Relaxed point defects in InAl9Mg5Te20 (I-4)

Each is one defect in a periodic cell, named by the atoms that it adds and removes. Nearby atoms may have rearranged, and its site needn't be the most stable one. Unless it was free, the lattice is the bulk crystal's, which may come from another functional.

Mg in place of one Al atom (Al35In4Mg21Te80, charge -1), relaxed in r2SCAN+rVV10:
140
Lattice="0 13.8342 -11.8744 13.8342 0 -11.8744 -13.8342 0 -11.8744" pbc="T T T"
Te 0.565 11.775 -31.036
Al 1.407 9.672 -29.683
Al -4.155 12.444 -29.673
Te -0.716 8.845 -28.351
Te 3.518 10.474 -28.353
Te -6.26 11.623 -28.304
Te -2.039 13.269 -28.333
Mg -1.378 11.053 -26.763
Al 2.81 12.489 -26.79
Al 0.014 6.922 -26.715
Mg 4.188 8.313 -26.68
Al -5.502 9.706 -26.671
Mg -6.91 13.831 -26.717
Mg 6.866 13.832 -26.735
Te 0.867 11.616 -25.235
Te 4.66 13.3 -25.189
Te -1.931 6.205 -25.089
Te 1.95 7.647 -25.101
Te 6.397 8.85 -25.143
Te -3.54 10.439 -25.081
Te -9.131 13.179 -25.14
Al -8.319 11.091 -23.753
Mg 5.512 11.085 -23.756
In 0.004 0.003 -23.739
Al 2.749 5.533 -23.748
Al -2.746 8.315 -23.735
In 0.022 13.821 -23.747
Te -3.394 3.533 -22.428
Te 0.649 4.71 -22.379
Te 4.84 6.369 -22.393
Te -4.868 7.472 -22.416
Te 8.965 7.501 -22.39
Te -0.65 9.131 -22.372
Te -10.441 10.291 -22.41
Te 3.268 10.253 -22.358
Te -6.204 11.902 -22.408
Te 7.748 11.937 -22.359
Te 2.242 0.855 -22.289
Te -2.226 12.99 -22.289
Te 11.597 12.986 -22.301
Mg 5.525 4.156 -20.847
Al -4.132 5.493 -20.839
Mg 0.015 6.924 -20.783
Al -9.698 8.324 -20.827
Al 4.064 8.351 -20.815
Mg -5.526 9.687 -20.836
Mg 8.311 9.742 -20.815
Al 6.977 13.806 -20.763
Mg -2.794 1.385 -20.727
Al 1.411 2.799 -20.738
Al -1.403 11.049 -20.73
Al 12.415 11.049 -20.732
Mg -11.054 12.447 -20.724
Mg 2.78 12.39 -20.702
Te -6.073 4.672 -19.284
Te 7.764 4.688 -19.272
Te -7.762 9.146 -19.267
Te 6.053 9.143 -19.277
Te -0.574 2.068 -19.168
Te 3.374 3.548 -19.16
Te -2.206 6.257 -19.216
Te -11.625 7.576 -19.198
Te -3.376 10.308 -19.158
Te -4.967 0.75 -19.091
Te 2.196 7.53 -19.14
Te 10.481 10.308 -19.114
Te 0.544 11.773 -19.113
Te -8.853 13.123 -19.142
Te 4.999 13.123 -19.143
Al 4.162 1.421 -17.816
Al -1.403 4.173 -17.816
In -6.908 6.903 -17.807
In 6.901 6.927 -17.819
Al 1.383 9.646 -17.808
Al -4.184 12.42 -17.799
Te 2.021 0.588 -16.536
Te 6.268 2.234 -16.46
Te -3.52 3.381 -16.46
Te 10.307 3.376 -16.48
Te -13.117 4.983 -16.477
Te 0.708 4.977 -16.46
Te -0.737 8.847 -16.462
Te 3.52 10.456 -16.48
Te -2.065 13.268 -16.475
Te -7.567 2.214 -16.412
Te -9.16 6.051 -16.383
Te -4.64 7.746 -16.412
Te -6.262 11.604 -16.425
Te 4.681 6.069 -16.337
Te 9.142 7.758 -16.348
Al -2.771 1.412 -14.884
Al 11.031 1.404 -14.894
Mg -12.438 2.779 -14.897
Mg 1.401 2.763 -14.896
Mg -1.413 11.057 -14.888
Al 2.781 12.419 -14.898
Al -8.33 4.144 -14.792
Al 5.507 4.121 -14.793
Mg -4.148 5.54 -14.787
Mg 9.693 5.52 -14.785
Al -0.016 6.914 -14.833
Mg 4.13 8.312 -14.786
Al -5.529 9.636 -14.813
Te -4.695 0.645 -13.256
Te 9.111 0.638 -13.279
Te -0.837 2.231 -13.319
Te 12.984 2.225 -13.346
Te 0.841 11.605 -13.337
Te -10.292 3.397 -13.207
Te 3.543 3.388 -13.2
Te 7.483 4.85 -13.21
Te -6.353 4.861 -13.202
Te -1.943 6.198 -13.193
Te 1.921 7.638 -13.204
Te 6.35 8.979 -13.216
Te -3.564 10.427 -13.227
Al -5.515 2.742 -11.885
Al 8.308 2.723 -11.883
Al 2.741 5.515 -11.876
Al -2.762 8.326 -11.865
Te -7.634 1.935 -10.542
Te 6.213 1.91 -10.522
Te -3.397 3.545 -10.535
Te 0.656 4.701 -10.482
Te 4.854 6.346 -10.537
Te -0.657 9.129 -10.49
Te 2.242 0.825 -10.391
Mg 5.521 4.119 -8.971
Al -4.138 5.519 -8.957
Al -6.924 0.005 -8.901
Mg -2.778 1.392 -8.85
Al 1.414 2.769 -8.856
Mg -0.002 6.918 -8.906
Te -4.983 0.708 -7.273
Te -0.568 2.057 -7.271
Te 3.372 3.522 -7.271
Te -2.212 6.264 -7.32
Al 4.187 1.395 -5.938
Al -1.401 4.172 -5.941
Te 2.068 0.57 -4.599

One Mg vacancy (Al36In4Mg19Te80, charge -2), relaxed in r2SCAN+rVV10:
139
Lattice="0 13.8342 -11.8744 13.8342 0 -11.8744 -13.8342 0 -11.8744" pbc="T T T"
In 0.002 13.833 -35.615
Te 0.56 11.799 -31.004
Al 1.404 9.673 -29.689
Al -4.169 12.443 -29.663
Te -0.727 8.856 -28.359
Te 3.521 10.456 -28.354
Te -6.276 11.617 -28.303
Te -2.08 13.284 -28.338
Mg -1.366 11.089 -26.776
Al 2.736 12.491 -26.841
Al -0.006 6.93 -26.725
Mg 4.134 8.328 -26.673
Al -5.506 9.702 -26.667
Te 0.854 11.621 -25.209
Te 4.688 13.169 -25.158
Te -1.933 6.201 -25.09
Te 1.934 7.628 -25.089
Te 6.355 8.966 -25.091
Te -3.533 10.441 -25.095
Te -9.127 13.181 -25.143
Al -8.32 11.088 -23.753
Al 5.504 11.099 -23.784
Al 2.74 5.516 -23.735
Al -2.74 8.322 -23.744
Te -3.406 3.534 -22.413
Te 0.656 4.699 -22.353
Te 4.857 6.346 -22.405
Te -4.854 7.482 -22.416
Te 8.989 7.489 -22.418
Te -0.649 9.123 -22.356
Te -10.442 10.304 -22.405
Te 3.396 10.287 -22.415
Te -6.203 11.904 -22.417
Te 7.62 11.894 -22.418
Te 2.227 0.849 -22.275
Te -2.218 12.996 -22.312
Te 11.599 12.993 -22.279
Mg 5.501 4.122 -20.816
Al -4.117 5.509 -20.822
Mg -0.005 6.908 -20.758
Al -9.699 8.315 -20.844
Al 4.118 8.324 -20.822
Mg -5.52 9.697 -20.84
Mg 8.31 9.694 -20.84
Al -1.409 11.071 -20.752
Mg 2.762 12.463 -20.759
Al -6.933 13.832 -20.77
Mg -2.759 1.408 -20.704
Al 1.409 2.785 -20.69
Al 12.434 11.053 -20.72
Mg -11.05 12.45 -20.698
Te -6.085 4.684 -19.294
Te 7.767 4.69 -19.288
Te 6.075 9.136 -19.278
Te -7.763 9.152 -19.278
Te -4.991 0.711 -19.157
Te -2.214 6.263 -19.191
Te 2.217 7.545 -19.178
Te -11.629 7.583 -19.207
Te -3.367 10.315 -19.154
Te 10.451 10.321 -19.15
Te 0.576 11.76 -19.159
Te 4.978 13.115 -19.162
Te -0.573 2.076 -19.132
Te 3.38 3.505 -19.129
Te -8.848 13.122 -19.137
In -6.913 6.917 -17.821
In 6.896 6.901 -17.787
Al 1.394 9.646 -17.815
Al -4.175 12.437 -17.817
Al 4.102 1.363 -17.717
Al -1.333 4.212 -17.735
Te -3.525 3.372 -16.492
Te 10.315 3.378 -16.482
Te -13.12 4.988 -16.477
Te -0.716 8.846 -16.479
Te 3.53 10.454 -16.485
Te -2.059 13.266 -16.475
Te -7.576 2.208 -16.429
Te 6.259 2.222 -16.429
Te -9.149 6.074 -16.35
Te 9.151 7.763 -16.353
Te -6.261 11.63 -16.424
Te 2.04 0.703 -16.341
Te 0.731 4.831 -16.338
Te 4.684 6.047 -16.333
Te -4.684 7.756 -16.347
Al 11.038 1.407 -14.896
Mg -12.44 2.78 -14.903
Al 0.046 6.844 -14.91
Mg -1.392 11.037 -14.913
Al 2.79 12.414 -14.901
Mg -6.899 0.003 -14.838
Mg 6.89 0.023 -14.845
Al -2.721 1.469 -14.842
Al -8.32 4.135 -14.795
Mg -4.11 5.499 -14.791
Mg 9.68 5.521 -14.783
Mg 4.113 8.283 -14.791
Al -5.506 9.703 -14.799
Al 5.434 4.077 -14.727
Te -0.675 2.281 -13.55
Te 9.126 0.646 -13.26
Te -4.699 0.659 -13.267
Te 12.987 2.228 -13.343
Te 3.406 3.369 -13.334
Te 0.843 11.606 -13.343
Te -10.291 3.397 -13.214
Te -6.347 4.862 -13.213
Te 7.482 4.853 -13.219
Te -1.917 6.212 -13.228
Te 1.922 7.622 -13.212
Te 6.341 8.976 -13.223
Te -3.545 10.452 -13.214
In -0.05 0.111 -12.011
Al 2.784 5.446 -11.958
Al -5.502 2.739 -11.886
Al 8.303 2.748 -11.886
Al -2.732 8.311 -11.898
Te 6.175 1.926 -10.566
Te -3.364 3.546 -10.57
Te -7.621 1.938 -10.54
Te 0.669 4.709 -10.515
Te 4.856 6.356 -10.549
Te -0.658 9.134 -10.487
Te 2.2 0.838 -10.446
Mg 5.51 4.142 -8.995
Al -4.125 5.495 -8.975
Al 6.912 0.011 -8.922
Mg -2.771 1.388 -8.88
Al 1.411 2.784 -8.901
Mg 0.014 6.897 -8.935
Te -4.976 0.72 -7.286
Te -0.563 2.066 -7.292
Te 3.369 3.519 -7.287
Te -2.208 6.266 -7.338
Al -1.399 4.173 -5.957
Al 4.171 1.402 -5.949
Te 2.062 0.566 -4.601
